Relaxed structures: P63/mmc Co(10-10) on Pnma LaBO3(100)

4 cells of Co(10-10) on 1 of LaBO3(100), with [1-210] along [010]; the film is strained by +3.6% and +2.9% in the plane and −3.5% along its normal. The learned potential PET-MAD placed the film on the substrate, for up to three pairs of terminations. DFT then relaxed up to 6 Å on each side of the interface, with the rest of the substrate held and the rest of the film rigid, and the same atoms of each slab alone.

The interface (14 B, 48 Co, 14 La and 42 O atoms), relaxed in r2SCAN+rVV10:
118
Lattice="5.1083 0 0 0 8.2355 0 0 0 44.8" pbc="T T F"
O 1.281 0.693 6.579
B 1.278 2.047 6.551
O 0.103 2.777 6.668
O 2.453 2.778 6.677
La 3.827 0.894 7.384
La 1.278 4.703 7.543
O 3.832 4.757 8.349
B 3.833 6.138 8.342
O 2.645 6.813 8.277
O 5.024 6.809 8.28
O 0.087 1.466 9.406
O 2.465 1.466 9.411
B 1.276 2.144 9.378
O 1.278 3.523 9.509
La 1.278 7.559 10.217
La 3.831 3.436 10.388
O 3.833 7.643 11.188
O 2.646 5.583 11.251
O 5.015 5.58 11.251
B 3.831 6.281 11.274
O 1.277 0.598 12.343
B 1.277 1.966 12.258
O 0.091 2.663 12.282
O 2.463 2.663 12.282
La 1.277 4.814 13.183
La 3.831 0.696 13.262
O 3.831 4.716 14.101
B 3.831 6.084 14.186
O 2.645 6.781 14.163
O 5.018 6.781 14.163
O 0.091 1.454 15.185
O 2.463 1.454 15.185
B 1.277 2.151 15.161
O 1.277 3.519 15.246
La 1.277 7.539 16.086
La 3.831 3.421 16.165
O 3.831 7.637 17.004
O 2.645 5.572 17.066
O 5.018 5.572 17.066
B 3.831 6.269 17.089
O 1.277 0.598 18.149
B 1.277 1.966 18.064
O 0.091 2.663 18.088
O 2.463 2.663 18.088
La 1.277 4.814 18.989
La 3.831 0.696 19.068
O 3.831 4.716 19.907
B 3.831 6.084 19.992
O 2.645 6.781 19.969
O 5.018 6.781 19.969
O 0.093 1.447 20.994
O 2.463 1.447 20.994
B 1.278 2.141 20.969
O 1.278 3.507 21.044
La 1.278 7.532 21.893
La 3.833 3.424 21.954
O 2.65 5.553 22.827
O 5.016 5.552 22.828
O 3.834 7.618 22.753
B 3.833 6.251 22.854
O 1.28 0.635 23.932
B 1.28 1.999 23.882
O 0.092 2.688 23.898
O 2.468 2.688 23.899
La 3.834 0.708 24.769
La 1.281 4.827 24.776
O 2.651 6.787 25.461
O 5.02 6.788 25.46
O 3.836 4.697 25.735
B 3.836 6.086 25.697
Co 2.573 3.039 27.396
Co 5.105 3.038 27.397
Co 0.043 7.221 27.401
Co 2.525 7.22 27.402
Co 3.839 1.019 27.881
Co 1.285 1.052 27.857
Co 3.839 5.104 27.897
Co 1.284 5.082 28.045
Co 1.285 3.023 29.398
Co 3.839 3.058 29.413
Co 3.839 7.126 29.378
Co 1.285 7.169 29.412
Co 0.004 0.968 29.949
Co 2.566 0.968 29.949
Co 2.58 5.1 30.001
Co 5.098 5.099 30
Co 0.009 3.048 31.472
Co 2.561 3.048 31.472
Co 0.003 7.177 31.47
Co 2.567 7.177 31.47
Co 1.285 0.983 32.059
Co 3.839 0.988 32.063
Co 1.285 5.106 32.082
Co 3.839 5.101 32.095
Co 1.285 3.062 33.511
Co 3.839 3.062 33.511
Co 1.285 7.18 33.511
Co 3.839 7.18 33.511
Co 0.008 1.004 34.197
Co 2.562 1.004 34.197
Co 0.008 5.121 34.197
Co 2.562 5.121 34.197
Co 0.008 3.062 35.571
Co 2.562 3.062 35.571
Co 0.008 7.18 35.571
Co 2.562 7.18 35.571
Co 1.285 1.004 36.258
Co 3.839 1.004 36.258
Co 1.285 5.121 36.258
Co 3.839 5.121 36.258
Co 1.285 3.062 37.631
Co 3.839 3.062 37.631
Co 1.285 7.18 37.631
Co 3.839 7.18 37.631
Co 0.008 1.004 38.318
Co 2.562 1.004 38.318
Co 0.008 5.121 38.318
Co 2.562 5.121 38.318

The slab of Pnma LaBO3(100) alone (14 B, 14 La and 42 O atoms), relaxed in r2SCAN+rVV10:
70
Lattice="5.1083 0 0 0 8.2355 0 0 0 33.6" pbc="T T F"
B 1.278 2.047 7.227
O 1.281 0.693 7.255
O 0.103 2.777 7.344
O 2.453 2.778 7.353
La 3.827 0.894 8.06
La 1.278 4.703 8.219
O 3.832 4.757 9.025
B 3.833 6.138 9.018
O 2.645 6.813 8.954
O 5.024 6.809 8.956
O 0.087 1.466 10.082
O 2.465 1.466 10.087
B 1.276 2.144 10.055
O 1.278 3.523 10.185
La 1.278 7.559 10.893
La 3.831 3.436 11.064
O 2.646 5.583 11.927
O 5.015 5.58 11.927
B 3.831 6.281 11.95
O 3.833 7.643 11.864
B 1.277 1.966 12.934
O 1.277 0.598 13.02
O 0.091 2.663 12.958
O 2.463 2.663 12.958
La 3.831 0.696 13.938
La 1.277 4.814 13.859
O 3.831 4.716 14.777
O 2.645 6.781 14.839
O 5.018 6.781 14.839
B 3.831 6.084 14.862
B 1.277 2.151 15.837
O 0.091 1.454 15.861
O 2.463 1.454 15.861
O 1.277 3.519 15.923
La 3.831 3.421 16.841
La 1.277 7.539 16.762
O 2.645 5.572 17.742
O 5.018 5.572 17.742
O 3.831 7.637 17.68
B 3.831 6.269 17.765
B 1.277 1.966 18.741
O 1.277 0.598 18.826
O 0.091 2.663 18.764
O 2.463 2.663 18.764
La 3.831 0.696 19.744
La 1.277 4.814 19.665
O 3.831 4.716 20.583
O 2.645 6.781 20.645
O 5.018 6.781 20.645
B 3.831 6.084 20.668
O 0.091 1.468 21.681
O 2.463 1.468 21.682
B 1.277 2.165 21.663
O 1.277 3.528 21.753
La 1.277 7.558 22.534
La 3.83 3.441 22.705
O 3.832 7.642 23.41
O 2.642 5.59 23.521
O 5.022 5.59 23.521
B 3.832 6.266 23.54
O 1.282 0.638 24.605
B 1.277 2.017 24.599
O 0.084 2.684 24.654
O 2.465 2.692 24.66
La 3.83 0.58 25.402
La 1.275 5.008 25.54
O 2.662 6.876 26.268
O 5.008 6.894 26.263
O 3.856 4.8 26.366
B 3.84 6.154 26.378

The strained slab of P63/mmc Co(10-10) alone (48 Co atoms), relaxed in r2SCAN+rVV10:
48
Lattice="5.1083 0 0 0 8.2355 0 0 0 24" pbc="T T F"
Co 0.009 3.059 6.613
Co 2.563 3.059 6.613
Co 0.009 7.177 6.613
Co 2.563 7.177 6.613
Co 1.286 1 7.084
Co 3.84 1 7.084
Co 1.286 5.118 7.084
Co 3.84 5.118 7.084
Co 1.286 3.059 8.585
Co 3.84 3.059 8.585
Co 1.286 7.177 8.585
Co 3.84 7.177 8.585
Co 0.009 1 9.147
Co 2.563 1 9.147
Co 0.009 5.118 9.147
Co 2.563 5.118 9.147
Co 0.009 3.059 10.652
Co 2.563 3.059 10.652
Co 0.009 7.177 10.652
Co 2.563 7.177 10.652
Co 1.286 1 11.254
Co 3.84 1 11.254
Co 1.286 5.118 11.254
Co 3.84 5.118 11.254
Co 1.286 3.059 12.687
Co 3.84 3.059 12.687
Co 1.286 7.177 12.687
Co 3.84 7.177 12.687
Co 0.009 1 13.373
Co 2.563 1 13.373
Co 0.009 5.118 13.373
Co 2.563 5.118 13.373
Co 0.009 3.059 14.747
Co 2.563 3.059 14.747
Co 0.009 7.177 14.747
Co 2.563 7.177 14.747
Co 1.286 1 15.434
Co 3.84 1 15.434
Co 1.286 5.118 15.434
Co 3.84 5.118 15.434
Co 1.286 3.059 16.807
Co 3.84 3.059 16.807
Co 1.286 7.177 16.807
Co 3.84 7.177 16.807
Co 0.009 1 17.494
Co 2.563 1 17.494
Co 0.009 5.118 17.494
Co 2.563 5.118 17.494
